Relaxed crystal structures

KPd4P (P4/mmm), relaxed in r2SCAN:
{"group": "P4/mmm", "cell": {"a": 3.864, "c": 8.408}, "sites": [["Pd", "4i", 0, 0.5, 0.3342], ["K", "1c", 0.5, 0.5, 0], ["P", "1b", 0, 0, 0.5]]}

KPd2P2 (P4/mmm), relaxed in r2SCAN:
{"group": "P4/mmm", "cell": {"a": 4.28, "c": 5.799}, "sites": [["K", "1a", 0, 0, 0], ["Pd", "2e", 0, 0.5, 0.5], ["P", "2h", 0.5, 0.5, 0.3043]]}

CsPd2P2 (P4/mmm), relaxed in r2SCAN:
{"group": "P4/mmm", "cell": {"a": 4.3, "c": 6.61}, "sites": [["Cs", "1a", 0, 0, 0], ["Pd", "2e", 0, 0.5, 0.5], ["P", "2h", 0.5, 0.5, 0.3302]]}

CsPd4P3 (P4/mmm), relaxed in r2SCAN:
{"group": "P4/mmm", "cell": {"a": 4.004, "c": 10.221}, "sites": [["Cs", "1a", 0, 0, 0], ["Pd", "4i", 0, 0.5, 0.3573], ["P", "1b", 0, 0, 0.5], ["P", "2h", 0.5, 0.5, 0.2287]]}

CsPd4SiP2 (P4/mmm), relaxed in r2SCAN:
{"group": "P4/mmm", "cell": {"a": 3.961, "c": 10.374}, "sites": [["Cs", "1a", 0, 0, 0], ["Pd", "4i", 0, 0.5, 0.3569], ["Si", "1b", 0, 0, 0.5], ["P", "2h", 0.5, 0.5, 0.2264]]}

CsPd4PTe2 (P4/mmm), relaxed in r2SCAN:
{"group": "P4/mmm", "cell": {"a": 4.156, "c": 11.021}, "sites": [["Cs", "1a", 0, 0, 0], ["Pd", "4i", 0, 0.5, 0.3759], ["P", "1b", 0, 0, 0.5], ["Te", "2h", 0.5, 0.5, 0.2225]]}

KPdP (P4/mmm), relaxed in r2SCAN:
{"group": "P4/mmm", "cell": {"a": 4.323, "c": 10.513}, "sites": [["K", "2g", 0, 0, 0.259], ["Pd", "2e", 0, 0.5, 0.5], ["P", "2h", 0.5, 0.5, 0.3902]]}

NaPdP (P4/mmm), relaxed in r2SCAN:
{"group": "P4/mmm", "cell": {"a": 4.402, "c": 5.965}, "sites": [["Na", "2f", 0, 0.5, 0], ["Pd", "2e", 0, 0.5, 0.5], ["P", "2h", 0.5, 0.5, 0.311]]}

Na3Pd4P (P4/mmm), relaxed in r2SCAN:
{"group": "P4/mmm", "cell": {"a": 3.891, "c": 12.154}, "sites": [["Pd", "4i", 0, 0.5, 0.3861], ["P", "1b", 0, 0, 0.5], ["Na", "2h", 0.5, 0.5, 0.204], ["Na", "1a", 0, 0, 0]]}

Na3Pd4P (P4/mmm), relaxed in r2SCAN:
{"group": "P4/mmm", "cell": {"a": 3.88, "c": 12.449}, "sites": [["Pd", "4i", 0, 0.5, 0.3884], ["P", "1b", 0, 0, 0.5], ["Na", "2g", 0, 0, 0.2028], ["Na", "1c", 0.5, 0.5, 0]]}
